Relaxed structures: amorphous Fe65Al16B13Y6

A learned potential made each cell by melting and quenching, and DFT then relaxed it at 0 K.

A cell of the glass, with its volume free (Al15B13Fe63Y6), relaxed in r2SCAN:
97
Lattice="10.6716 0 0 0 10.6716 0 0 0 10.6716" pbc="T T T"
Fe 5.521 6.029 0.094
Fe 0.16 0.854 0.242
Fe 7.258 3.952 0.253
Al 5.156 8.445 0.469
Fe 2.762 1.764 0.576
Fe 5.03 2.464 0.567
Fe 3.553 4.57 0.668
Fe 6.742 0.065 0.762
Fe 2.138 7.627 0.904
Fe 4.205 10.583 0.893
Fe 1.244 3.618 1.12
Y 7.874 7.213 1.051
Fe 1.855 10.134 1.152
B 8.892 0.797 1.265
Fe 10.485 8.719 1.498
Fe 0.181 6.212 1.626
Fe 9.845 2.561 1.885
B 1.23 1.695 1.962
Fe 7.23 2.207 1.963
Al 5.629 4.422 2.149
Fe 4.324 6.704 2.053
Fe 8.451 9.767 2.419
Al 8.263 4.56 2.517
Fe 2.324 5.5 2.542
Fe 4.96 1.306 2.663
Fe 6.117 9.235 2.709
Fe 10.633 0.294 2.753
Al 3.195 3.095 2.799
Al 3.725 9.069 2.81
B 8.697 1.097 2.968
Fe 2.608 0.577 3.18
Fe 9.474 7.259 3.269
Fe 1.346 8.75 3.345
Al 0.022 4.408 3.351
B 9.977 9.252 3.719
Al 6.085 6.785 3.799
Fe 6.919 0.465 3.862
Fe 1.002 2.199 4.06
Fe 8.996 2.682 4.231
Fe 0.821 6.548 4.213
Fe 4.575 4.888 4.396
Fe 3.35 7.033 4.411
Al 6.249 2.842 4.558
Al 7.863 8.697 4.645
Fe 2.109 4.465 4.747
Fe 9.174 0.236 4.815
Fe 4.711 0.564 5.005
Fe 5.418 8.905 5.149
Fe 3.069 9.602 5.142
B 2.517 1.035 5.163
Fe 0.848 10.452 5.215
Y 8.518 5.725 5.419
B 1.661 8.201 5.385
Fe 3.647 2.767 5.519
Fe 10.256 8.361 5.526
B 10.287 1.694 5.644
Fe 0 3.86 5.844
Fe 7.157 10.659 6.263
Fe 5.752 6.771 6.436
Fe 3.593 5.363 6.49
Fe 1.358 6.443 6.503
Fe 1.337 2.089 6.622
Fe 5.689 4.202 6.712
B 1.848 4.226 6.788
Al 3.559 7.881 6.841
Fe 5.51 1.684 7.033
Al 3.16 0.412 7.175
Y 8.392 2.754 7.169
Fe 7.657 8.448 7.197
Fe 1.497 9.08 7.34
Fe 5.266 9.766 7.419
Al 10.161 7.424 7.759
Y 9.844 10.542 7.785
Fe 0.207 4.945 8.097
B 2.253 5.279 8.099
Fe 7.193 0.592 8.715
Y 3.319 3.037 8.68
Y 7.603 5.84 8.678
Fe 5.199 7.688 8.746
Fe 4.36 5.552 8.757
Fe 2.099 7.187 8.833
Fe 6.19 3.047 8.87
Al 0.333 2.628 9.146
Fe 1.854 0.596 9.256
B 8.897 8.212 9.346
Fe 4.893 0.691 9.395
Fe 7.003 9.036 9.448
Al 3.258 9.29 9.447
Fe 0.638 9.074 9.775
Fe 10.385 6.907 10.096
Fe 8.693 1.953 10.213
B 5.243 4.187 10.195
Fe 1.605 5.337 10.179
B 6.697 1.841 10.371
B 3.617 6.727 10.386
Fe 8.991 9.947 10.524
Al 9.711 4.503 10.619

A cell of the glass, with its volume free (Al17B13Fe67Y6), relaxed in r2SCAN:
103
Lattice="10.879 0 0 0 10.879 0 0 0 10.879" pbc="T T T"
Fe 9.036 8.043 0.099
Fe 4.278 4.104 0.35
Fe 6.641 3.276 0.512
Al 6.109 5.731 0.606
Al 0.409 9.01 0.639
Fe 8.525 5.778 0.705
Y 0.501 1.416 0.819
Al 2.031 4.98 0.832
Al 3.488 0.103 0.874
Fe 7.986 1.112 0.938
Fe 6.18 10.331 0.921
Al 4.471 8.501 1.021
Fe 10.809 6.431 1.074
Fe 2.263 7.426 1.241
Fe 8.917 3.457 1.388
Fe 2.931 2.8 1.787
Fe 9.044 10.05 1.78
Fe 5.269 1.525 1.871
Fe 4.058 5.736 2.203
Fe 0.199 4.116 2.257
Fe 2.437 9.426 2.375
Y 6.956 7.928 2.504
Fe 9.748 7.943 2.612
B 0.86 8.136 2.751
Fe 7.163 2.473 2.88
Fe 7.262 4.871 2.857
Fe 4.706 10.097 3.061
Fe 7.047 0.002 3.162
Al 9.31 1.298 3.172
Fe 9.54 5.636 3.204
Fe 1.49 6.272 3.207
Fe 4.786 3.59 3.319
Fe 4.183 7.698 3.439
Al 2.842 0.865 3.452
Al 0.213 10.184 3.514
Fe 2.292 4.131 3.709
Fe 0.677 2.339 3.769
B 0.263 4.804 4.335
B 3.374 5.989 4.254
Fe 5.225 1.331 4.443
Fe 9.191 3.576 4.443
B 6.678 3.546 4.486
Fe 5.63 5.619 4.504
Fe 8.794 9.657 4.5
Fe 10.663 7.42 4.739
Al 8.057 6.605 4.94
Fe 7.574 1.46 5.093
Y 2.395 8.671 5.146
B 3.743 4.605 5.242
Fe 3.099 2.546 5.415
Al 1.343 0.792 5.612
Fe 1.772 5.629 5.638
Fe 9.886 1.403 5.698
Y 6.048 9.099 5.676
Fe 0.63 3.438 5.909
Fe 5.273 3.413 6.048
Fe 9.974 5.468 6.146
Fe 7.502 4.348 6.19
Fe 4.222 6.492 6.231
Fe 10.603 9.838 6.158
Fe 3.714 0.262 6.282
B 6.259 6.229 6.373
Fe 9.167 8.088 6.715
Fe 5.961 1.171 6.835
Fe 8.352 10.55 6.93
Fe 2.949 4.334 7.235
Al 0.634 7.183 7.164
Al 8.113 2.195 7.452
Fe 7.88 6.249 7.533
Fe 3.677 8.921 7.63
Fe 1.632 10.253 7.616
Fe 1.525 2.151 7.669
Fe 9.859 3.736 7.817
Al 4.025 2.222 7.963
Fe 5.795 7.49 8.083
Al 10.387 0.71 8.236
Fe 3.028 6.756 8.247
Fe 0.966 4.84 8.298
B 1.777 8.433 8.477
Y 5.378 4.9 8.631
Fe 8.028 8.627 8.719
Fe 10.648 8.945 8.785
Y 5.359 10.383 9.045
Fe 6.337 2.398 9.106
Al 9.754 6.431 9.055
B 0.284 2.709 9.179
Fe 7.797 0.457 9.305
Al 2.479 0.607 9.399
Fe 8.066 4.385 9.473
B 2.779 5.11 9.453
B 4.393 8.045 9.489
B 7.554 6.585 9.592
Fe 2.292 3.161 9.708
Fe 9.153 2.296 9.894
Fe 1.208 6.842 9.858
Fe 2.63 9.014 10.192
Fe 6.357 7.955 10.446
Fe 9.579 10.419 10.361
Fe 4.317 1.983 10.454
Al 10.565 4.321 10.53
Fe 3.873 6.465 10.599
B 7.67 9.578 10.671
B 6.204 1.301 10.827

A cell of the glass, with its volume free (Al15B13Fe63Y6), relaxed in r2SCAN:
97
Lattice="10.6749 0 0 0 10.6749 0 0 0 10.6749" pbc="T T T"
Fe 5.187 8.507 0.047
Fe 6.374 0.673 0.051
B 6.746 6.989 0.106
Al 5.423 3.24 0.185
Fe 4.916 5.949 0.168
B 4.621 10.422 0.195
B 0.969 8.379 0.314
B 0.58 10.038 0.277
Fe 7.585 8.929 0.42
Al 1.91 1.256 0.57
Y 2.62 4.175 0.554
Fe 8.966 6.867 0.897
Al 2.99 7.443 0.989
Fe 4.259 1.328 1.525
Fe 9.798 9.033 1.596
Fe 10.361 4.768 1.689
Fe 9.044 2.623 1.831
Fe 10.573 0.792 1.868
B 0.631 2.766 1.868
Fe 0.74 6.947 1.86
Fe 1.533 9.483 2.01
Fe 3.846 9.566 2.011
Y 7.346 4.999 2.111
Fe 5.422 7.367 2.117
Fe 6.061 10.064 2.119
Fe 8.292 0.082 2.386
Fe 6.569 1.89 2.477
Fe 2.3 1.595 2.956
Fe 1.634 3.989 3.218
Fe 9.526 6.982 3.312
Y 4.567 3.775 3.393
Fe 7.323 8.098 3.384
B 0.803 0.191 3.508
B 0.552 5.673 3.491
B 9.04 9.084 3.519
Fe 4.738 0.851 3.909
Fe 9.609 4.525 4.033
Y 2.763 6.991 4.002
Fe 0.364 8.88 3.982
Fe 8.384 2.164 4.139
Fe 0.171 2.301 4.056
Fe 5.068 8.914 4.068
Al 2.75 9.99 4.171
Fe 9.59 0.117 4.505
Al 5.731 6.347 4.572
Al 7.006 10.505 4.686
B 6.318 2.106 4.784
Fe 7.29 4.081 5.093
Al 2.815 2.308 5.288
Fe 8.168 6.329 5.332
Fe 1.117 0.543 5.446
Fe 1.215 4.506 5.429
Al 0.015 6.678 5.529
Fe 8.893 8.627 5.533
B 9.784 1.613 5.904
Fe 6.447 8.284 6.011
Al 3.686 4.999 6.131
Fe 9.604 3.611 6.211
Fe 1.392 8.898 6.173
Fe 4.107 9.593 6.173
Fe 5.222 0.984 6.438
Fe 7.716 1.696 6.383
Fe 5.529 3.339 6.414
Fe 4.369 7.344 6.754
Fe 0.827 2.294 6.949
Fe 6.411 5.726 7.015
Fe 1.993 6.77 7.077
Al 10.227 10.405 7.17
B 7.881 7.373 7.251
Fe 9.228 5.55 7.589
Fe 9.97 7.941 7.579
B 2.901 8.707 7.573
Al 2.455 0.311 7.69
Fe 1.732 4.524 7.741
Al 3.647 2.768 7.781
Al 7.622 3.696 7.84
Y 7.426 9.977 8.158
Fe 9.397 1.998 8.359
B 10.574 3.763 8.479
Fe 5.992 2 8.601
Fe 4.558 4.959 8.59
Fe 5.985 7.39 8.708
Fe 4.598 9.781 8.676
Fe 1.247 8.848 8.791
Fe 1.665 2.572 9.101
Al 3.496 7.279 9.14
Fe 0.439 0.537 9.337
Fe 8.308 7.063 9.284
Fe 3.888 1.329 9.732
Fe 6.785 5.105 9.683
Y 0.59 6.184 9.681
Fe 9.796 8.915 9.8
Fe 9.101 4.565 9.997
Fe 7.752 2.683 10.335
Fe 2.776 9.721 10.361
Al 8.95 0.517 10.638
Fe 10.515 2.719 10.572

A cell of the glass, with its volume free (Al17B13Fe67Y6), relaxed in r2SCAN:
103
Lattice="10.877 0 0 0 10.877 0 0 0 10.877" pbc="T T T"
Fe 0.715 5.762 0.231
Fe 10.604 1.053 0.255
Fe 9.751 9.555 0.321
Fe 0.489 3.339 0.427
B 0.854 10.158 0.645
Y 7.728 7.205 0.687
Fe 8.981 2.812 0.912
Fe 7.142 9.81 0.86
Al 2.733 4.365 0.952
Fe 7.132 4.607 1.086
Fe 4.94 6.071 1.194
Fe 6.554 2.34 1.47
Fe 1.88 0.835 1.565
Fe 4.031 2.201 1.551
Fe 4.564 8.835 1.561
Fe 2.359 6.714 1.812
B 3.731 10.78 1.775
B 5.257 3.973 1.885
Al 10.748 7.404 1.973
Fe 8.575 0.607 2.081
Al 2.081 9.138 2.246
Fe 5.67 0.173 2.291
Fe 9.494 4.863 2.268
Fe 10.71 10.349 2.537
Al 10.764 2.315 2.655
Fe 0.972 4.89 2.791
Fe 8.802 8.843 2.762
Fe 8.223 2.921 3.146
Fe 3.783 4.686 3.128
Fe 2.385 2.721 3.222
B 3.703 0.958 3.253
B 6.902 1.386 3.293
Al 4.19 7.17 3.34
Al 6.268 8.794 3.313
Fe 5.165 2.635 3.578
B 2.419 5.939 3.802
Fe 3.933 9.772 3.838
Fe 1.664 0.234 3.988
Y 6.753 5.431 4.005
Fe 7.784 10.567 4.145
Al 9.746 6.515 4.359
Fe 9.825 1.023 4.531
Fe 5.489 0.512 4.713
B 3.693 3.575 4.834
Fe 9.553 3.885 4.782
Al 10.008 9.308 4.915
Fe 0.864 2.296 5.022
Y 1.894 7.978 5.124
Fe 7.84 8.138 5.062
Al 7.52 1.968 5.33
Fe 3.954 5.616 5.345
Fe 3.278 1.63 5.365
Fe 5.094 7.827 5.483
Fe 5.562 3.367 5.846
Y 1.189 4.843 5.922
Al 3.807 10.044 6.238
Fe 6.425 9.779 6.269
Fe 8.616 0.062 6.505
Fe 8.345 6.301 6.634
Fe 7.837 3.933 6.749
Fe 10.472 7.361 6.712
B 6.76 7.688 6.748
B 1.825 2.32 6.78
Al 9.94 2.383 6.841
Y 0.854 10.791 6.781
Al 5.254 1.181 7.102
Fe 3.547 3.693 7.051
Fe 5.758 5.737 7.117
Fe 8.724 8.8 7.321
Fe 3.36 6.268 7.604
Fe 4.866 8.115 7.776
Fe 9.904 4.857 7.885
Fe 3.014 1.473 8.119
Al 7.568 1.674 8.158
Fe 5.732 3.493 8.244
Al 2.408 8.603 8.473
Al 0.97 6.434 8.647
Fe 4.122 10.246 8.603
Fe 0.803 2.354 8.745
Fe 7.127 7.659 8.735
Fe 6.876 10.099 8.667
Fe 9.654 0.266 8.779
B 4.15 4.795 8.785
Fe 10.735 8.898 8.797
Al 7.637 5.232 8.886
B 3.868 3.059 9.097
Fe 9.449 6.972 9.176
Fe 2.173 4.352 9.306
Fe 9.461 2.82 9.364
B 0.115 4.355 9.527
B 8.655 9.09 9.468
Fe 1.288 10.812 9.602
Fe 5.491 6.062 9.684
Fe 7.215 3.164 10.113
Fe 3.157 6.568 10.136
Al 5.219 8.539 10.178
Y 5.207 0.95 10.288
Fe 8.104 0.781 10.504
Fe 2.501 2.136 10.465
Fe 4.87 3.899 10.676
Fe 9.311 4.921 10.692
Fe 1.112 8.18 10.718
Fe 3.009 9.77 10.848
